Relaxed structures from a DFT study of Mg on Zn's site at the coherent twin boundary on (111) in ZnSe (F-43m)

They can include metastable forms and reference structures, such as a clean host or a free molecule. Learned potentials proposed many of the starting structures, and made any amorphous part.

A guest at one site (MgSe120Zn119), relaxed in r2SCAN:
240
Lattice="12.0207 -6.9402 0 0 13.8803 0 0 0 32.7394" pbc="T T T"
Se 6.01 -3.47 2.439
Se 10.017 -3.47 2.44
Se 0 0 2.44
Se 4.007 0 2.44
Se 8.014 0 2.436
Se 2.003 3.47 2.44
Se 6.01 3.47 2.439
Se 10.017 3.47 2.44
Se 0 6.94 2.439
Se 4.007 6.94 2.436
Se 8.014 6.94 2.44
Se 2.003 10.41 2.44
Zn 8.014 -4.627 3.256
Zn 2.003 -1.157 3.257
Zn 6.011 -1.156 3.254
Zn 10.016 -1.156 3.253
Zn 0 2.313 3.257
Zn 4.007 2.313 3.256
Zn 8.013 2.312 3.254
Zn 2.004 5.784 3.253
Zn 6.009 5.784 3.254
Zn 10.017 5.783 3.257
Zn 0 9.253 3.256
Zn 4.007 9.252 3.253
Se 8.014 -4.627 5.709
Se 2.004 -1.157 5.71
Se 6.014 -1.156 5.706
Se 10.015 -1.154 5.706
Se 0 2.314 5.71
Se 4.007 2.313 5.709
Se 8.013 2.31 5.706
Se 2.006 5.786 5.706
Se 6.007 5.784 5.706
Se 10.016 5.783 5.71
Se 0 9.253 5.709
Se 4.008 9.25 5.706
Zn 10.017 -5.783 6.533
Zn 4.012 -2.316 6.522
Zn 8.015 -2.314 6.532
Zn 2.004 1.157 6.532
Zn 6.009 1.156 6.532
Zn 10.017 1.158 6.532
Zn 0 4.632 6.522
Zn 4.006 4.626 6.532
Zn 8.009 4.624 6.522
Zn 2.004 8.098 6.532
Zn 6.011 8.096 6.532
Zn 0 11.566 6.532
Se 10.019 -5.784 8.992
Se 4.02 -2.321 8.977
Se 8.018 -2.315 8.992
Se 2.002 1.156 8.992
Se 6.007 1.154 8.992
Se 10.016 1.161 8.992
Se 0 4.642 8.978
Se 4.003 4.625 8.992
Se 8 4.619 8.978
Se 2.004 8.101 8.992
Se 6.014 8.094 8.992
Se 0 11.568 8.992
Zn 8.016 -4.628 9.814
Zn 2.02 -1.167 9.792
Zn 6.014 -1.159 9.811
Zn 10.017 -1.152 9.811
Zn 0 2.333 9.792
Zn 4.005 2.312 9.814
Zn 8.01 2.311 9.811
Zn 2.004 5.788 9.811
Zn 6.006 5.781 9.811
Zn 10 5.773 9.792
Zn 0 9.256 9.814
Zn 4.01 9.251 9.811
Se 2.073 -1.197 12.238
Se 0 2.395 12.238
Se 9.947 5.743 12.238
Se 8.016 -4.629 12.268
Se 6.026 -1.163 12.264
Se 10.015 -1.14 12.265
Se 4.004 2.312 12.268
Se 8 2.303 12.265
Se 2.006 5.8 12.265
Se 5.995 5.777 12.265
Se 4.02 9.243 12.264
Se 0 9.256 12.268
Zn 6.014 -3.473 13.088
Zn 10.007 -3.446 13.085
Mg 0 0 13.088
Zn 4.033 -0.004 13.085
Zn 8.014 0 13.09
Zn 10.001 3.449 13.085
Zn 2.014 3.494 13.085
Zn 6.006 3.468 13.088
Zn 0 6.945 13.088
Zn 4.007 6.94 13.09
Zn 7.987 6.936 13.085
Zn 2.019 10.389 13.085
Se 6.01 -3.47 15.542
Se 10.015 -3.47 15.542
Se 4.007 0.001 15.542
Se 8.014 0 15.544
Se 2.005 3.47 15.542
Se 6.011 3.47 15.542
Se 10.018 3.468 15.542
Se 0 6.939 15.542
Se 4.007 6.94 15.544
Se 8.013 6.941 15.542
Se 2.003 10.409 15.542
Se 0 0 15.63
Zn 10.005 -5.777 16.386
Zn 4.006 -2.313 16.359
Zn 8.013 -2.313 16.362
Zn 2.015 1.164 16.386
Zn 6.01 1.157 16.361
Zn 10.017 1.156 16.362
Zn 0 4.626 16.359
Zn 4.008 4.627 16.362
Zn 8.015 4.627 16.359
Zn 2.003 8.096 16.361
Zn 6.01 8.097 16.362
Zn 0 11.552 16.386
Se 10.009 -5.779 18.835
Se 4.006 -2.313 18.814
Se 8.012 -2.313 18.816
Se 2.011 1.161 18.835
Se 6.012 1.158 18.816
Se 10.018 1.154 18.816
Se 0 4.626 18.814
Se 4.009 4.627 18.816
Se 8.014 4.627 18.814
Se 2.003 8.095 18.816
Se 6.009 8.098 18.816
Se 0 11.557 18.835
Zn 8.006 -4.623 19.643
Zn 2.005 -1.158 19.637
Zn 6.009 -1.155 19.632
Zn 10.017 -1.159 19.633
Zn 0 2.315 19.637
Zn 4.015 2.318 19.642
Zn 8.016 2.314 19.632
Zn 2.004 5.781 19.632
Zn 6.012 5.785 19.633
Zn 10.016 5.782 19.637
Zn 0 9.244 19.643
Zn 4.005 9.254 19.633
Se 8.011 -4.625 22.093
Se 2.004 -1.157 22.09
Se 6.01 -1.156 22.086
Se 10.017 -1.158 22.086
Se 0 2.314 22.09
Se 4.01 2.315 22.093
Se 8.014 2.313 22.086
Se 2.004 5.782 22.086
Se 6.011 5.784 22.086
Se 10.016 5.783 22.09
Se 0 9.25 22.093
Se 4.006 9.254 22.086
Zn 6.007 -3.468 22.912
Zn 10.017 -3.47 22.911
Zn 0 0 22.911
Zn 4.007 0 22.911
Zn 8.014 0 22.908
Zn 2.004 3.47 22.911
Zn 6.013 3.472 22.912
Zn 10.017 3.469 22.911
Zn 0 6.936 22.912
Zn 4.007 6.94 22.909
Zn 8.013 6.94 22.911
Zn 2.003 10.409 22.911
Se 6.009 -3.47 25.37
Se 10.017 -3.47 25.37
Se 0 0 25.369
Se 4.007 0 25.37
Se 8.014 0 25.368
Se 2.003 3.47 25.37
Se 6.011 3.471 25.37
Se 10.017 3.47 25.37
Se 0 6.939 25.37
Se 4.007 6.94 25.368
Se 8.014 6.94 25.37
Se 2.003 10.41 25.37
Zn 8.013 -4.627 26.187
Zn 2.003 -1.157 26.188
Zn 6.01 -1.156 26.188
Zn 10.017 -1.157 26.188
Zn 0 2.313 26.188
Zn 4.007 2.314 26.187
Zn 8.014 2.313 26.188
Zn 2.004 5.783 26.188
Zn 6.01 5.784 26.188
Zn 10.017 5.783 26.188
Zn 0 9.253 26.187
Zn 4.006 9.253 26.188
Se 8.014 -4.627 28.639
Se 2.003 -1.157 28.64
Se 6.01 -1.157 28.64
Se 10.017 -1.157 28.64
Se 0 2.313 28.64
Se 4.007 2.313 28.639
Se 8.014 2.313 28.64
Se 2.003 5.783 28.64
Se 6.01 5.783 28.64
Se 10.017 5.783 28.64
Se 0 9.254 28.639
Se 4.007 9.253 28.64
Zn 10.017 -5.784 29.456
Zn 4.007 -2.314 29.456
Zn 8.014 -2.314 29.456
Zn 2.003 1.157 29.456
Zn 6.01 1.157 29.456
Zn 10.017 1.157 29.456
Zn 0 4.627 29.456
Zn 4.007 4.626 29.456
Zn 8.014 4.627 29.456
Zn 2.003 8.097 29.456
Zn 6.011 8.097 29.456
Zn 0 11.567 29.456
Se 10.017 -5.784 31.909
Se 4.007 -2.314 31.909
Se 8.014 -2.314 31.908
Se 2.003 1.156 31.909
Se 6.01 1.157 31.908
Se 10.017 1.157 31.908
Se 0 4.627 31.909
Se 4.006 4.626 31.908
Se 8.014 4.627 31.909
Se 2.003 8.097 31.909
Se 6.011 8.097 31.908
Se 0 11.567 31.909
Zn 6.01 -3.47 32.725
Zn 10.017 -3.47 32.726
Zn 0 0 32.726
Zn 4.007 0 32.726
Zn 8.014 0 32.723
Zn 2.003 3.47 32.726
Zn 6.01 3.47 32.725
Zn 10.017 3.47 32.726
Zn 0 6.94 32.725
Zn 4.007 6.94 32.723
Zn 8.014 6.94 32.726
Zn 2.003 10.41 32.726

A guest at one site (MgSe120Zn119), relaxed in r2SCAN:
240
Lattice="12.0207 -6.9402 0 0 13.8803 0 0 0 32.7394" pbc="T T T"
Se 6.011 -3.47 2.443
Se 10.018 -3.469 2.443
Se 4.008 -0.001 2.443
Se 8.014 0 2.445
Se 2.003 3.472 2.443
Se 6.01 3.47 2.443
Se 10.016 3.47 2.443
Se 0 6.941 2.443
Se 4.007 6.94 2.445
Se 8.013 6.939 2.443
Se 2.005 10.41 2.443
Se 0 0 2.531
Zn 8.015 -4.627 3.261
Zn 2.016 -1.164 3.287
Zn 6.011 -1.157 3.263
Zn 10.018 -1.156 3.263
Zn 0 2.328 3.287
Zn 4.007 2.313 3.261
Zn 8.013 2.313 3.263
Zn 2.004 5.784 3.263
Zn 6.01 5.783 3.263
Zn 10.005 5.776 3.287
Zn 0 9.254 3.261
Zn 4.008 9.253 3.263
Se 8.015 -4.627 5.715
Se 2.012 -1.161 5.735
Se 6.012 -1.158 5.717
Se 10.018 -1.155 5.717
Se 0 2.323 5.735
Se 4.007 2.313 5.715
Se 8.012 2.313 5.717
Se 2.003 5.785 5.717
Se 6.009 5.782 5.717
Se 10.01 5.779 5.735
Se 0 9.254 5.715
Se 4.009 9.253 5.717
Zn 10.016 -5.783 6.543
Zn 4.015 -2.318 6.549
Zn 8.016 -2.313 6.539
Zn 2.005 1.158 6.543
Zn 6.01 1.155 6.539
Zn 10.017 1.158 6.539
Zn 0 4.636 6.549
Zn 4.005 4.627 6.539
Zn 8.007 4.623 6.549
Zn 2.004 8.099 6.539
Zn 6.012 8.095 6.539
Zn 0 11.565 6.544
Se 10.017 -5.783 9.002
Se 4.01 -2.315 9.006
Se 8.015 -2.313 8.999
Se 2.004 1.157 9.002
Se 6.01 1.156 8.999
Se 10.017 1.158 8.999
Se 0 4.63 9.006
Se 4.006 4.627 8.999
Se 8.011 4.625 9.006
Se 2.004 8.098 8.999
Se 6.011 8.096 8.999
Se 0 11.567 9.002
Zn 8.013 -4.626 9.819
Zn 2.004 -1.157 9.819
Zn 6.013 -1.156 9.82
Zn 10.016 -1.155 9.82
Zn 0 2.314 9.819
Zn 4.008 2.314 9.819
Zn 8.013 2.311 9.82
Zn 2.005 5.786 9.82
Zn 6.008 5.784 9.82
Zn 10.017 5.783 9.819
Zn 0 9.253 9.819
Zn 4.008 9.252 9.82
Se 8.014 -4.626 12.271
Se 2.004 -1.157 12.272
Se 6.011 -1.156 12.272
Se 10.017 -1.156 12.272
Se 0 2.314 12.272
Se 4.008 2.314 12.271
Se 8.014 2.313 12.272
Se 2.004 5.784 12.272
Se 6.01 5.784 12.272
Se 10.017 5.784 12.272
Se 0 9.253 12.271
Se 4.007 9.253 12.272
Zn 6.01 -3.47 13.088
Zn 10.017 -3.47 13.088
Zn 0 0 13.088
Zn 4.007 0 13.088
Zn 8.014 0 13.09
Zn 2.004 3.47 13.088
Zn 6.011 3.47 13.088
Zn 10.017 3.47 13.088
Zn 0 6.94 13.088
Zn 4.007 6.94 13.09
Zn 8.014 6.94 13.088
Zn 2.004 10.41 13.088
Se 6.01 -3.47 15.541
Se 10.017 -3.47 15.541
Se 0 0 15.541
Se 4.007 0 15.541
Se 8.014 0 15.542
Se 2.004 3.47 15.541
Se 6.011 3.47 15.541
Se 10.018 3.47 15.541
Se 0 6.94 15.541
Se 4.007 6.94 15.542
Se 8.014 6.94 15.541
Se 2.004 10.41 15.541
Zn 10.017 -5.783 16.357
Zn 4.007 -2.313 16.357
Zn 8.014 -2.314 16.357
Zn 2.004 1.157 16.357
Zn 6.01 1.157 16.357
Zn 10.018 1.157 16.357
Zn 0 4.627 16.357
Zn 4.007 4.627 16.357
Zn 8.014 4.627 16.357
Zn 2.003 8.097 16.357
Zn 6.011 8.097 16.357
Zn 0 11.567 16.357
Se 10.017 -5.783 18.81
Se 4.007 -2.313 18.81
Se 8.014 -2.314 18.81
Se 2.004 1.157 18.81
Se 6.01 1.157 18.81
Se 10.018 1.157 18.81
Se 0 4.627 18.81
Se 4.007 4.627 18.81
Se 8.014 4.627 18.81
Se 2.003 8.097 18.81
Se 6.011 8.097 18.81
Se 0 11.567 18.81
Zn 8.014 -4.627 19.627
Zn 2.003 -1.157 19.627
Zn 6.011 -1.156 19.626
Zn 10.017 -1.157 19.626
Zn 0 2.313 19.627
Zn 4.007 2.313 19.627
Zn 8.014 2.313 19.626
Zn 2.004 5.783 19.626
Zn 6.01 5.784 19.626
Zn 10.018 5.784 19.627
Zn 0 9.254 19.627
Zn 4.007 9.253 19.626
Se 8.013 -4.626 22.08
Se 2.003 -1.157 22.079
Se 6.011 -1.156 22.079
Se 10.016 -1.157 22.079
Se 0 2.313 22.079
Se 4.008 2.314 22.08
Se 8.015 2.313 22.079
Se 2.005 5.783 22.079
Se 6.01 5.785 22.079
Se 10.018 5.784 22.079
Se 0 9.253 22.08
Se 4.006 9.253 22.079
Zn 6.008 -3.469 22.899
Zn 10.017 -3.47 22.901
Zn 0 0 22.903
Zn 4.007 0 22.901
Zn 8.014 0 22.903
Zn 2.003 3.47 22.901
Zn 6.012 3.471 22.899
Zn 10.017 3.47 22.901
Zn 0 6.938 22.899
Zn 4.007 6.94 22.903
Zn 8.014 6.94 22.901
Zn 2.004 10.41 22.901
Se 6.005 -3.467 25.357
Se 10.017 -3.471 25.36
Se 0 0 25.362
Se 4.007 0.001 25.36
Se 8.014 0 25.363
Se 2.004 3.469 25.36
Se 6.016 3.473 25.357
Se 10.018 3.47 25.36
Se 0 6.934 25.357
Se 4.007 6.94 25.363
Se 8.014 6.941 25.36
Se 2.003 10.41 25.36
Zn 8.008 -4.623 26.17
Zn 2.004 -1.157 26.18
Zn 6.009 -1.155 26.181
Zn 10.017 -1.159 26.181
Zn 0 2.314 26.18
Zn 4.013 2.317 26.17
Zn 8.016 2.314 26.181
Zn 2.004 5.781 26.181
Zn 6.012 5.785 26.181
Zn 10.017 5.783 26.18
Zn 0 9.247 26.17
Zn 4.005 9.254 26.181
Se 8.001 -4.619 28.619
Se 2.002 -1.156 28.633
Se 6.007 -1.154 28.634
Se 10.017 -1.161 28.634
Se 0 2.312 28.633
Se 4.021 2.321 28.619
Se 8.018 2.315 28.634
Se 2.004 5.779 28.634
Se 6.014 5.786 28.634
Se 10.019 5.784 28.633
Se 0 9.238 28.619
Se 4.003 9.255 28.634
Zn 10.001 -5.774 29.431
Zn 2.02 1.166 29.431
Zn 0 11.548 29.431
Zn 4.005 -2.312 29.454
Zn 8.01 -2.311 29.451
Zn 6.015 1.159 29.451
Zn 10.017 1.152 29.451
Zn 0 4.624 29.454
Zn 4.011 4.629 29.451
Zn 8.016 4.628 29.454
Zn 2.004 8.092 29.451
Zn 6.007 8.099 29.451
Se 9.948 -5.743 31.878
Se 4.004 -2.312 31.909
Se 8 -2.303 31.906
Se 10.015 1.14 31.905
Se 2.073 1.197 31.878
Se 6.026 1.163 31.906
Se 0 4.623 31.909
Se 4.021 4.637 31.905
Se 8.017 4.628 31.909
Se 2.006 8.08 31.906
Se 5.995 8.103 31.905
Se 0 11.486 31.878
Zn 6.006 -3.468 32.729
Zn 10.001 -3.449 32.726
Mg 0 0 32.729
Zn 4.033 0.003 32.726
Zn 8.014 0 32.731
Zn 10.008 3.446 32.726
Zn 2.02 3.491 32.726
Zn 6.015 3.472 32.729
Zn 0 6.935 32.729
Zn 4.007 6.94 32.731
Zn 7.988 6.944 32.726
Zn 2.014 10.386 32.726
